Relaxed structures from a DFT study of Ta3N5 (Cmcm)

They can include metastable forms and reference structures, such as a clean host or a free molecule. Learned potentials proposed many of the starting structures, and made any amorphous part.

A crystal (Ta3N5), relaxed in rev-vdW-DF2:
{"group": "Cmcm", "cell": {"a": 3.888, "b": 10.279, "c": 10.305}, "sites": [["N", "4c", 0, 0.2366, 0.75], ["N", "8f", 0, 0.047, 0.1195], ["N", "8f", 0, 0.3087, 0.0736], ["Ta", "4c", 0, 0.1977, 0.25], ["Ta", "8f", 0, 0.1334, 0.5598]]}
